Relaxed structures: Fm-3m Al(100) on Pnma CaSnO3(010)

4 cells of Al(100) on 1 of CaSnO3(010), with [01-1] along [001]; the film is strained by +1.0% and −2.1% in the plane and +0.8% along its normal. The learned potential PET-MAD placed the film on the substrate, for up to three pairs of terminations. DFT then relaxed up to 6 Å on each side of the interface, with the rest of the substrate held and the rest of the film rigid, and the same atoms of each slab alone.

The interface (Al24Ca10O30Sn10), relaxed in r2SCAN+rVV10:
74
Lattice="5.5101 0 0 0 5.6828 0 0 0 43.2" pbc="T T F"
O 3.226 2.615 6.509
O 5.038 5.455 6.511
Ca 2.883 0.353 6.699
Ca 5.385 3.196 6.699
O 1.038 1.751 8.075
O 1.718 4.591 8.076
Sn 0.018 0.011 8.467
Sn 2.738 2.852 8.466
O 3.804 1.102 8.888
O 4.463 3.944 8.888
O 0.571 0.222 10.442
O 2.184 3.063 10.441
Ca 5.439 2.531 10.455
Ca 2.826 5.372 10.455
O 3.842 1.141 11.984
O 4.423 3.982 11.984
Sn 0 0 12.41
Sn 2.755 2.841 12.41
O 1.087 1.7 12.835
O 1.668 4.542 12.835
Ca 2.678 0.306 14.381
O 3.325 2.624 14.381
Ca 0.077 3.147 14.381
O 4.94 5.465 14.381
O 1.087 1.7 15.927
O 1.668 4.542 15.927
Sn 0 0 16.352
Sn 2.755 2.841 16.352
O 3.842 1.141 16.778
O 4.423 3.982 16.778
O 0.57 0.218 18.324
Ca 5.433 2.535 18.324
O 2.185 3.059 18.324
Ca 2.832 5.377 18.324
O 3.831 1.141 19.905
O 4.435 3.983 19.905
Sn 5.509 0.021 20.307
Sn 2.758 2.863 20.307
O 1.07 1.741 20.6
O 1.687 4.583 20.6
Ca 2.719 0.329 22.096
Ca 0.039 3.171 22.097
O 3.377 2.607 22.337
O 4.892 5.449 22.338
O 1.134 1.619 23.368
O 1.625 4.461 23.368
Sn 0.286 0.049 24.243
Sn 2.474 2.891 24.242
O 4.056 1.144 25.207
O 4.218 3.986 25.205
Al 4.373 2.553 26.396
Al 3.903 5.394 26.398
Al 1.493 2.667 26.806
Al 1.273 5.509 26.805
Al 2.812 1.237 28.604
Al 5.471 1.23 28.622
Al 2.806 4.071 28.621
Al 5.465 4.079 28.603
Al 1.366 2.647 30.631
Al 1.403 5.488 30.631
Al 4.121 2.654 30.676
Al 4.158 5.495 30.677
Al 0.007 1.234 32.691
Al 2.762 1.234 32.691
Al 0.007 4.075 32.691
Al 2.762 4.075 32.691
Al 1.381 2.655 34.713
Al 4.136 2.655 34.713
Al 1.381 5.496 34.713
Al 4.136 5.496 34.713
Al 0.004 1.232 36.751
Al 2.759 1.232 36.751
Al 0.004 4.073 36.751
Al 2.759 4.073 36.751

The strained slab of Fm-3m Al(100) alone (Al24), relaxed in r2SCAN+rVV10:
24
Lattice="5.5101 0 0 0 5.6828 0 0 0 24" pbc="T T F"
Al 1.39 2.676 6.857
Al 4.145 2.676 6.857
Al 1.39 5.517 6.857
Al 4.145 5.517 6.857
Al 0.012 1.255 8.886
Al 2.768 1.255 8.886
Al 0.012 4.097 8.886
Al 2.768 4.097 8.886
Al 1.39 2.676 10.953
Al 4.145 2.676 10.953
Al 1.39 5.517 10.953
Al 4.145 5.517 10.953
Al 0.013 1.255 13.013
Al 2.768 1.255 13.013
Al 0.013 4.097 13.013
Al 2.768 4.097 13.013
Al 1.388 2.676 15.035
Al 4.143 2.676 15.035
Al 1.388 5.518 15.035
Al 4.143 5.518 15.035
Al 0.01 1.253 17.073
Al 2.765 1.253 17.073
Al 0.01 4.095 17.073
Al 2.765 4.095 17.073

The interface (Al24Ca10O30Sn10), relaxed in r2SCAN+rVV10:
74
Lattice="5.5101 0 0 0 5.6828 0 0 0 44.8" pbc="T T F"
O 3.768 1.106 6.983
O 4.495 3.949 6.982
Sn 5.419 0.029 7.394
Sn 2.847 2.871 7.393
O 1.173 1.613 7.732
O 1.582 4.454 7.733
Ca 2.654 0.288 9.265
O 3.332 2.624 9.347
Ca 0.101 3.129 9.265
O 4.933 5.465 9.348
O 1.091 1.69 10.851
O 1.663 4.531 10.852
Sn 2.755 2.835 11.306
Sn 0 5.676 11.306
O 3.842 1.141 11.729
O 4.423 3.982 11.729
O 0.57 0.218 13.275
Ca 5.433 2.535 13.275
O 2.185 3.059 13.275
Ca 2.832 5.377 13.275
O 3.842 1.141 14.821
O 4.423 3.982 14.821
Sn 0 0 15.247
Sn 2.755 2.841 15.247
O 1.087 1.7 15.672
O 1.668 4.542 15.672
Ca 2.678 0.306 17.218
O 3.325 2.624 17.218
Ca 0.077 3.147 17.218
O 4.94 5.465 17.218
O 1.087 1.7 18.764
O 1.668 4.542 18.764
Sn 0 0 19.189
Sn 2.755 2.841 19.189
O 3.842 1.141 19.615
O 4.423 3.982 19.615
Ca 5.44 2.53 21.105
Ca 2.826 5.371 21.105
O 0.568 0.215 21.176
O 2.188 3.057 21.176
O 3.811 1.074 22.772
O 4.455 3.915 22.772
Sn 2.746 2.818 23.14
Sn 0.011 5.66 23.14
O 1.115 1.64 23.6
O 1.641 4.482 23.6
Ca 2.759 0.283 24.918
Ca 5.508 3.124 24.918
O 3.257 2.614 25.182
O 5.01 5.455 25.182
Al 3.021 2.771 27.018
Al 5.247 5.612 27.018
Al 0.266 2.655 27.859
Al 2.492 5.496 27.859
Al 4.128 1.243 29.609
Al 4.141 4.084 29.609
Al 1.374 1.227 29.833
Al 1.385 4.069 29.833
Al 2.774 2.651 31.741
Al 5.496 5.492 31.741
Al 5.485 2.651 31.79
Al 2.785 5.493 31.79
Al 1.38 1.232 33.823
Al 4.135 1.232 33.823
Al 1.38 4.074 33.823
Al 4.135 4.074 33.823
Al 2.754 2.653 35.846
Al 5.509 2.653 35.846
Al 2.754 5.495 35.846
Al 5.509 5.495 35.846
Al 1.377 1.23 37.883
Al 4.132 1.23 37.883
Al 1.377 4.072 37.883
Al 4.132 4.072 37.883
